Relaxed structures: C2/m Pt3Si(11-1) on Fd-3m LiGa(111)

4 cells of Pt3Si(11-1) on 7 of LiGa(111), with [101] along [2-31]; the film is strained by +4.8% and +2.0% in the plane and −3.4% along its normal. The learned potential PET-MAD placed the film on the substrate, for up to three pairs of terminations. DFT then relaxed up to 6 Å on each side of the interface, with the rest of the substrate held and the rest of the film rigid, and the same atoms of each slab alone.

The interface (56 Ga, 56 Li, 72 Pt and 24 Si atoms), relaxed in r2SCAN+rVV10:
208
Lattice="-2.1705 11.2783 0 -8.682 -7.5188 0 0 0 40.32" pbc="T T F"
Li -6.514 -3.759 7.15
Li -8.685 0.001 7.15
Li -4.344 0.001 7.15
Li -0.003 0.001 7.15
Li -6.514 3.76 7.15
Li -2.173 3.76 7.15
Li -4.344 7.52 7.15
Ga -8.683 -2.509 8.193
Ga -4.342 -2.509 8.193
Ga -6.513 1.25 8.193
Ga -2.172 1.25 8.193
Ga -8.683 5.01 8.193
Ga -4.342 5.01 8.193
Ga -2.172 8.769 8.193
Ga -8.682 -5.015 8.906
Ga -6.511 -1.256 8.906
Ga -2.17 -1.256 8.906
Ga -8.682 2.504 8.906
Ga -4.341 2.504 8.906
Ga -6.511 6.263 8.906
Ga -2.17 6.263 8.906
Li -6.514 -3.761 9.884
Li -8.685 -0.002 9.884
Li -4.344 -0.002 9.884
Li -0.003 -0.002 9.884
Li -6.514 3.758 9.884
Li -2.173 3.758 9.884
Li -4.344 7.517 9.884
Li -8.687 -2.509 10.837
Li -4.346 -2.509 10.837
Li -6.516 1.25 10.837
Li -2.175 1.251 10.837
Li -8.687 5.01 10.837
Li -4.346 5.01 10.837
Li -2.175 8.769 10.837
Ga -8.683 -5.015 11.715
Ga -6.512 -1.256 11.715
Ga -2.171 -1.256 11.715
Ga -8.683 2.504 11.715
Ga -4.342 2.504 11.715
Ga -6.512 6.263 11.715
Ga -2.171 6.263 11.715
Ga -6.511 -3.759 12.602
Ga -8.682 0 12.602
Ga -4.341 0 12.602
Ga 0 0 12.602
Ga -6.511 3.759 12.602
Ga -2.17 3.759 12.602
Ga -4.341 7.519 12.602
Li -8.682 -2.506 13.488
Li -4.341 -2.506 13.488
Li -6.511 1.253 13.488
Li -2.171 1.253 13.488
Li -8.682 5.013 13.488
Li -4.341 5.013 13.488
Li -2.17 8.772 13.488
Li -8.682 -5.013 14.374
Li -6.511 -1.253 14.374
Li -2.17 -1.253 14.374
Li -8.682 2.506 14.374
Li -4.341 2.506 14.374
Li -6.511 6.266 14.374
Li -2.171 6.266 14.374
Ga -6.511 -3.759 15.26
Ga -8.682 0 15.26
Ga -4.341 0 15.26
Ga 0 0 15.26
Ga -6.511 3.759 15.26
Ga -2.17 3.759 15.26
Ga -4.341 7.519 15.26
Ga -4.373 -2.505 16.112
Ga -6.539 1.29 16.117
Ga -2.167 1.261 16.093
Ga -4.363 5.016 16.075
Ga -8.721 -2.493 16.179
Ga -8.598 5.015 16.16
Ga -2.163 8.776 16.155
Li -6.374 -1.121 17.047
Li -4.373 2.539 16.976
Li -8.633 -5.08 17.082
Li -8.829 2.533 17.236
Li -2.349 6.3 17.222
Li -6.311 6.392 17.496
Li -4.369 8.909 17.478
Li -6.594 -3.69 17.895
Li -0.635 -0.03 17.888
Li -6.553 3.68 17.914
Li -8.634 -0.037 18.011
Li -3.772 0.129 17.969
Li -2.165 3.371 18.11
Ga -4.471 -2.404 18.73
Ga -6.386 1.183 18.729
Ga -8.847 4.861 18.725
Ga -4.283 4.956 18.68
Ga -8.817 -2.525 18.816
Ga -2.051 8.799 18.892
Ga -6.673 -1.358 19.596
Ga -4.385 2.57 19.687
Ga -2.192 1.188 19.839
Ga -2.401 6.247 19.842
Ga -8.299 -4.897 19.907
Ga -2.369 -1.38 19.862
Ga -8.386 2.243 19.977
Li -4.957 7.27 20.045
Ga -6.385 5.154 20.119
Li -5.828 -3.942 20.444
Li -2.149 11.045 20.448
Li -4.734 0.043 20.544
Li -8.924 -0.278 20.938
Li -1.621 3.998 20.963
Pt -3.002 8.425 21.244
Pt -8.481 4.412 21.281
Pt -4.118 4.476 21.422
Li -4.478 -2.229 21.927
Pt -0.855 1.802 21.878
Pt -6.74 -1.057 22.012
Pt -2.61 -0.385 22.18
Li -6.232 3.329 22.178
Pt -7.898 1.519 22.319
Si -3.185 2.26 22.279
Pt -6.452 6.303 22.344
Pt -1.972 6.099 22.421
Pt -7.11 -4.446 22.509
Si -4.241 6.901 22.556
Si -8.469 -2.496 22.736
Pt -10.274 2.804 22.768
Pt -5.085 0.903 22.904
Si -8.977 4.609 23.654
Pt -1.551 3.66 23.844
Pt -4.308 3.389 24.03
Pt -5.251 8.528 23.981
Si -1.312 -0.785 24.118
Pt -8.495 -0.504 24.11
Si -5.375 -3.732 24.223
Pt -8.949 -6.122 24.5
Pt -6.753 4.617 24.546
Pt -2.388 8.264 24.48
Pt -5.532 -1.326 24.552
Si -6.236 2.036 24.613
Pt -7.673 -3.21 24.947
Pt -3.199 0.497 24.856
Pt -8.553 2.424 24.878
Si -1.851 5.821 24.867
Pt -4.278 6.078 24.889
Pt -5.813 -4.901 26.265
Pt -7.003 0.474 26.273
Pt -1.542 -1.314 26.375
Si -9.502 0.84 26.416
Pt -2.731 4.184 26.37
Si -8.309 -4.906 26.545
Si -4.019 -1.089 26.452
Pt -4.67 2.129 26.535
Si -5.148 4.498 26.518
Pt -8.963 -1.542 26.662
Pt -9.885 4.075 26.697
Pt -5.606 7.856 26.663
Pt -6.187 -2.234 27.1
Pt -1.846 1.525 27.1
Pt -7.272 3.405 27.1
Pt -2.931 7.164 27.1
Pt -9.284 -3.694 28.289
Pt -4.943 0.066 28.289
Pt -10.369 1.945 28.289
Pt -6.028 5.705 28.289
Si -7.25 -1.057 28.808
Si -2.909 2.703 28.808
Si -8.335 4.582 28.808
Si -3.994 8.342 28.808
Pt -6.523 -4.326 28.885
Pt -2.182 -0.566 28.885
Pt -7.608 1.313 28.885
Pt -3.267 5.073 28.885
Pt -8.6 -6.405 29.166
Pt -4.259 -2.646 29.166
Pt -9.685 -0.766 29.166
Pt -5.344 2.994 29.166
Pt -8.03 -2.609 30.45
Pt -3.689 1.15 30.45
Pt -9.115 3.03 30.45
Pt -4.774 6.79 30.45
Pt -5.757 -0.878 30.718
Pt -1.416 2.881 30.718
Pt -6.842 4.761 30.718
Pt -2.501 8.52 30.718
Si -5.074 -4.082 30.978
Si -0.733 -0.322 30.978
Si -6.159 1.557 30.978
Si -1.818 5.317 30.978
Pt -7.297 -5.238 31.39
Pt -2.956 -1.478 31.39
Pt -8.383 0.401 31.39
Pt -4.042 4.161 31.39
Pt -6.337 -2.909 32.703
Pt -1.996 0.851 32.703
Pt -7.422 2.731 32.703
Pt -3.081 6.49 32.703
Pt -9.061 -1.731 32.893
Pt -4.72 2.029 32.893
Pt -10.146 3.908 32.893
Pt -5.805 7.668 32.893
Si -8.434 -4.038 33.016
Si -4.093 -0.279 33.016
Si -9.519 1.601 33.016
Si -5.178 5.361 33.016
Pt -6.372 -0.23 33.232
Pt -2.031 3.53 33.232
Pt -7.457 5.409 33.232
Pt -3.116 9.169 33.232

The strained slab of C2/m Pt3Si(11-1) alone (72 Pt and 24 Si atoms), relaxed in r2SCAN+rVV10:
96
Lattice="-2.1705 11.2783 0 -8.682 -7.5188 0 0 0 25.6" pbc="T T F"
Pt -5.012 -2.058 7.302
Pt -0.672 1.701 7.302
Pt -6.098 3.582 7.302
Pt -1.756 7.342 7.301
Si -7.319 -1.941 7.515
Si -2.979 1.819 7.515
Si -8.405 3.701 7.516
Si -4.062 7.46 7.516
Pt -6.722 -4.258 7.552
Pt -2.383 -0.499 7.551
Pt -7.809 1.383 7.552
Pt -3.466 5.142 7.552
Pt -9.415 -3.055 7.746
Pt -5.075 0.705 7.746
Pt -10.501 2.585 7.745
Pt -6.159 6.344 7.745
Pt -7.303 -6.319 9.179
Pt -2.961 -2.559 9.178
Pt -8.387 -0.68 9.177
Pt -4.047 3.08 9.177
Si -5.199 -3.636 9.381
Si -0.859 0.123 9.381
Si -6.285 2.003 9.382
Si -1.943 5.762 9.382
Pt -5.528 -1.187 9.786
Pt -1.187 2.573 9.786
Pt -6.614 4.452 9.786
Pt -2.272 8.211 9.786
Pt -7.593 -3.232 10.019
Pt -3.252 0.527 10.019
Pt -8.679 2.407 10.02
Pt -4.338 6.166 10.02
Pt -5.808 -4.985 11.299
Pt -1.467 -1.226 11.298
Pt -6.894 0.653 11.298
Pt -2.553 4.413 11.299
Si -8.3 -4.861 11.625
Si -3.959 -1.101 11.626
Si -9.386 0.778 11.626
Si -5.045 4.538 11.625
Pt -8.905 -1.535 11.758
Pt -4.564 2.225 11.758
Pt -9.99 4.105 11.759
Pt -5.649 7.864 11.759
Pt -6.237 -2.257 12.188
Pt -1.896 1.503 12.188
Pt -7.323 3.382 12.188
Pt -2.982 7.142 12.188
Pt -9.334 -3.717 13.378
Pt -4.993 0.043 13.378
Pt -10.419 1.923 13.378
Pt -6.079 5.682 13.378
Si -7.301 -1.079 13.896
Si -2.96 2.68 13.896
Si -8.386 4.56 13.896
Si -4.045 8.319 13.896
Pt -6.573 -4.348 13.973
Pt -2.232 -0.589 13.973
Pt -7.659 1.291 13.973
Pt -3.318 5.05 13.973
Pt -8.651 -6.428 14.254
Pt -4.31 -2.668 14.254
Pt -9.736 -0.788 14.254
Pt -5.395 2.971 14.254
Pt -8.081 -2.632 15.538
Pt -3.74 1.128 15.538
Pt -9.166 3.007 15.538
Pt -4.825 6.767 15.538
Pt -5.807 -0.901 15.806
Pt -1.466 2.858 15.806
Pt -6.893 4.738 15.806
Pt -2.552 8.498 15.806
Si -5.125 -4.104 16.066
Si -0.784 -0.345 16.066
Si -6.21 1.535 16.066
Si -1.869 5.294 16.066
Pt -7.348 -5.26 16.478
Pt -3.007 -1.501 16.478
Pt -8.433 0.379 16.478
Pt -4.092 4.138 16.478
Pt -6.387 -2.931 17.791
Pt -2.046 0.828 17.791
Pt -7.473 2.708 17.791
Pt -3.132 6.467 17.791
Pt -9.111 -1.753 17.981
Pt -4.77 2.006 17.981
Pt -10.196 3.886 17.981
Pt -5.855 7.645 17.981
Si -8.484 -4.061 18.104
Si -4.143 -0.301 18.104
Si -9.57 1.579 18.104
Si -5.229 5.338 18.104
Pt -6.423 -0.252 18.32
Pt -2.082 3.507 18.32
Pt -7.508 5.387 18.32
Pt -3.167 9.146 18.32

The interface (56 Ga, 56 Li, 72 Pt and 24 Si atoms), relaxed in r2SCAN+rVV10:
208
Lattice="-2.1705 11.2783 0 -8.682 -7.5188 0 0 0 40.32" pbc="T T F"
Li -6.514 -3.759 7.106
Li -8.685 0.001 7.106
Li -4.344 0.001 7.106
Li -0.003 0.001 7.106
Li -6.514 3.76 7.106
Li -2.173 3.76 7.106
Li -4.344 7.52 7.106
Ga -8.683 -2.509 8.148
Ga -4.342 -2.509 8.148
Ga -6.513 1.25 8.148
Ga -2.172 1.25 8.148
Ga -8.683 5.01 8.148
Ga -4.342 5.01 8.148
Ga -2.172 8.769 8.148
Ga -8.682 -5.015 8.862
Ga -6.511 -1.256 8.862
Ga -2.17 -1.256 8.862
Ga -8.682 2.504 8.862
Ga -4.341 2.504 8.862
Ga -6.511 6.263 8.862
Ga -2.17 6.263 8.862
Li -6.514 -3.761 9.839
Li -8.685 -0.002 9.839
Li -4.344 -0.002 9.839
Li -0.003 -0.002 9.839
Li -6.514 3.758 9.839
Li -2.173 3.758 9.839
Li -4.344 7.517 9.839
Li -8.687 -2.509 10.792
Li -4.346 -2.509 10.792
Li -6.516 1.25 10.792
Li -2.175 1.251 10.792
Li -8.687 5.01 10.792
Li -4.346 5.01 10.792
Li -2.175 8.769 10.792
Ga -8.683 -5.015 11.671
Ga -6.512 -1.256 11.671
Ga -2.171 -1.256 11.671
Ga -8.683 2.504 11.671
Ga -4.342 2.504 11.671
Ga -6.512 6.263 11.671
Ga -2.171 6.263 11.671
Ga -6.511 -3.759 12.558
Ga -8.682 0 12.558
Ga -4.341 0 12.558
Ga 0 0 12.558
Ga -6.511 3.759 12.558
Ga -2.17 3.759 12.558
Ga -4.341 7.519 12.558
Li -8.682 -2.506 13.444
Li -4.341 -2.506 13.444
Li -6.511 1.253 13.444
Li -2.171 1.253 13.444
Li -8.682 5.013 13.444
Li -4.341 5.013 13.444
Li -2.17 8.772 13.444
Li -8.682 -5.013 14.33
Li -6.511 -1.253 14.33
Li -2.17 -1.253 14.33
Li -8.682 2.506 14.33
Li -4.341 2.506 14.33
Li -6.511 6.266 14.33
Li -2.171 6.266 14.33
Ga -6.511 -3.759 15.216
Ga -8.682 0 15.216
Ga -4.341 0 15.216
Ga 0 0 15.216
Ga -6.511 3.759 15.216
Ga -2.17 3.759 15.216
Ga -4.341 7.519 15.216
Ga -8.691 -2.454 16.012
Ga -6.521 1.238 16.021
Ga -4.393 -2.452 16.102
Ga -2.119 1.218 16.075
Ga -4.298 4.981 16.071
Ga -2.205 8.787 16.066
Ga -8.644 5.006 16.159
Li -8.705 -4.96 17.002
Li -8.675 2.29 17.006
Li -4.361 1.979 17.098
Li -6.232 6.467 17.074
Li -2.236 -1.286 17.168
Li -6.522 -1.09 17.227
Li -2.261 6.431 17.224
Li -2.454 3.591 17.723
Li -10.794 3.805 17.859
Li -6.515 -3.679 18.039
Li -6.496 3.786 18.031
Ga -9.077 -2.575 18.436
Ga -6.391 1.208 18.648
Ga -2.15 1.248 18.746
Ga -4.202 5.215 18.664
Ga -2.274 8.82 18.701
Li -4.148 -2.206 18.84
Ga -8.738 5.093 18.861
Li -8.503 -0.145 19.358
Ga -4.422 2.794 19.504
Ga -8.572 2.421 19.553
Ga -6.422 5.987 19.602
Ga -8.795 -4.917 19.686
Ga -1.988 6.377 20.113
Ga -1.81 -1.052 20.232
Li -4.15 0.437 20.151
Li -4.375 7.507 20.315
Li -2.329 3.854 20.443
Ga -6.267 -0.879 20.488
Ga -5.697 -3.467 20.553
Li -10.408 4.08 20.597
Pt -8.167 -2.575 20.686
Pt -7.549 4.172 21.034
Pt -10.3 1.248 21.109
Li -6.381 1.917 21.166
Pt -3.907 -1.781 21.41
Pt -3.886 2.517 21.902
Pt -6.165 6.599 22.068
Li -8.184 -0.314 22.224
Pt -0.919 2.486 22.189
Si -5.394 4.367 22.215
Li -6.768 -5.433 22.331
Pt -3.179 5.851 22.267
Si -2.953 0.289 22.449
Si -9.003 2.766 22.41
Si -1.056 4.788 22.523
Pt -0.688 -0.358 22.628
Li -3.9 8.479 22.612
Pt -5.419 0.195 22.681
Pt -6.37 -2.64 22.797
Pt -6.845 2.922 23.545
Pt -9.04 1.101 24.099
Si -4.741 -3.479 24.244
Pt -3.327 -1.425 24.207
Pt -7.751 -4.424 24.299
Pt -8.723 -1.754 24.328
Pt -4.338 4.169 24.28
Si -2.154 6.955 24.252
Si -0.742 1.301 24.43
Pt -3.463 1.523 24.44
Pt -9.434 4.004 24.407
Pt -4.7 6.89 24.428
Si -5.801 1.213 24.817
Pt -1.703 3.548 24.939
Pt -6.175 -1.085 24.994
Pt -7.108 5.383 24.962
Pt -2.858 9.193 24.983
Pt -6.093 -3.621 26.217
Pt -1.908 0.133 26.205
Pt -7.427 2.029 26.238
Pt -2.961 5.766 26.206
Pt -9.725 0.321 26.728
Pt -8.646 -5.345 26.763
Pt -4.269 -1.546 26.813
Si -7.464 -0.473 26.825
Si -3.123 3.286 26.825
Pt -5.411 4.074 26.775
Si -8.549 5.166 26.825
Si -4.208 8.925 26.825
Pt -8.939 -2.455 26.992
Pt -4.598 1.304 26.992
Pt -10.024 3.184 26.992
Pt -5.683 6.943 26.992
Pt -6.502 -1.932 28.476
Pt -2.161 1.827 28.476
Pt -7.587 3.707 28.476
Pt -3.246 7.466 28.476
Si -7.977 -3.914 28.644
Si -3.636 -0.154 28.644
Si -9.062 1.725 28.644
Si -4.721 5.485 28.644
Pt -5.666 -4.687 28.71
Pt -1.325 -0.928 28.71
Pt -6.752 0.952 28.71
Pt -2.41 4.711 28.71
Pt -8.105 -6.425 29.304
Pt -3.764 -2.666 29.304
Pt -9.19 -0.786 29.304
Pt -4.849 2.974 29.304
Pt -5.11 -0.475 30.424
Pt -0.769 3.285 30.424
Pt -6.195 5.164 30.424
Pt -1.854 8.924 30.424
Pt -7.518 -2.218 30.934
Pt -3.177 1.541 30.934
Pt -8.603 3.421 30.934
Pt -4.262 7.18 30.934
Si -5.195 -3.021 31.153
Si -0.854 0.738 31.153
Si -6.281 2.618 31.153
Si -1.94 6.377 31.153
Pt -6.634 -5.001 31.314
Pt -2.293 -1.242 31.314
Pt -7.719 0.638 31.314
Pt -3.378 4.397 31.314
Pt -5.301 1.129 32.8
Pt -0.96 4.888 32.8
Pt -6.386 6.768 32.8
Pt -2.045 10.527 32.8
Si -6.739 -0.798 32.931
Si -2.398 2.961 32.931
Si -7.824 4.841 32.931
Si -3.483 8.6 32.931
Pt -8.81 -5.418 32.958
Pt -4.469 -1.659 32.958
Pt -9.895 0.221 32.958
Pt -5.554 3.98 32.958
Pt -6.919 -3.068 33.358
Pt -2.578 0.691 33.358
Pt -8.005 2.571 33.358
Pt -3.664 6.33 33.358

The strained slab of C2/m Pt3Si(11-1) alone (72 Pt and 24 Si atoms), relaxed in r2SCAN+rVV10:
96
Lattice="-2.1705 11.2783 0 -8.682 -7.5188 0 0 0 25.6" pbc="T T F"
Pt -8.178 -1.22 7.194
Pt -3.837 2.542 7.194
Pt -9.244 4.41 7.188
Pt -4.899 8.171 7.187
Si -8.36 -3.509 7.62
Si -4.021 0.255 7.62
Pt -6.261 1.1 7.569
Si -9.426 2.126 7.619
Pt -1.918 4.855 7.568
Si -5.09 5.888 7.619
Pt -7.328 6.74 7.57
Pt -2.985 10.495 7.568
Pt -5.442 -1.686 7.742
Pt -1.099 2.07 7.743
Pt -6.518 3.956 7.735
Pt -2.174 7.713 7.735
Pt -7.329 -4.943 9.197
Pt -2.988 -1.181 9.194
Pt -8.414 0.695 9.212
Pt -4.074 4.459 9.21
Si -8.767 -6.931 9.37
Si -4.425 -3.168 9.371
Si -9.854 -1.293 9.367
Si -5.512 2.47 9.367
Pt -7.537 -2.097 9.596
Pt -3.196 1.664 9.597
Pt -8.62 3.547 9.597
Pt -4.28 7.309 9.598
Pt -5.603 -0.078 10.127
Pt -1.261 3.681 10.127
Pt -6.686 5.56 10.127
Pt -2.344 9.32 10.128
Pt -5.852 -3.494 11.23
Pt -1.512 0.265 11.23
Pt -6.933 2.15 11.23
Pt -2.593 5.908 11.23
Pt -8.268 -5.225 11.814
Pt -3.926 -1.465 11.813
Pt -9.353 0.415 11.818
Pt -5.012 4.175 11.818
Si -7.092 -0.383 11.887
Si -2.751 3.376 11.887
Si -8.177 5.256 11.887
Si -3.836 9.015 11.887
Pt -8.567 -2.365 12.054
Pt -4.226 1.394 12.054
Pt -9.653 3.274 12.054
Pt -5.312 7.034 12.054
Pt -6.131 -1.842 13.539
Pt -1.79 1.918 13.539
Pt -7.216 3.797 13.539
Pt -2.875 7.557 13.539
Si -7.606 -3.824 13.707
Si -3.264 -0.064 13.707
Si -8.691 1.816 13.707
Si -4.35 5.575 13.707
Pt -6.38 1.042 13.773
Pt -2.039 4.801 13.773
Pt -7.465 6.681 13.773
Pt -3.124 10.441 13.773
Pt -7.733 -6.335 14.367
Pt -3.392 -2.575 14.367
Pt -8.819 -0.696 14.367
Pt -4.478 3.064 14.367
Pt -9.08 -4.144 15.487
Pt -4.739 -0.384 15.487
Pt -10.165 1.495 15.487
Pt -5.824 5.255 15.487
Pt -7.146 -2.128 15.997
Pt -2.805 1.631 15.997
Pt -8.232 3.511 15.997
Pt -3.891 7.271 15.997
Si -4.824 -2.931 16.216
Si -0.483 0.829 16.216
Si -5.909 2.708 16.216
Si -1.568 6.468 16.216
Pt -6.262 -4.911 16.377
Pt -1.921 -1.152 16.377
Pt -7.347 0.728 16.377
Pt -3.006 4.487 16.377
Pt -9.27 -2.541 17.863
Pt -4.929 1.219 17.863
Pt -10.356 3.098 17.863
Pt -6.015 6.858 17.863
Pt -8.438 -5.328 18.02
Pt -4.097 -1.569 18.02
Si -6.367 -0.708 17.994
Pt -9.524 0.311 18.02
Si -2.026 3.051 17.994
Pt -5.183 4.07 18.02
Si -7.452 4.931 17.994
Si -3.111 8.691 17.994
Pt -6.548 -2.978 18.42
Pt -2.207 0.782 18.42
Pt -7.633 2.661 18.42
Pt -3.292 6.421 18.42
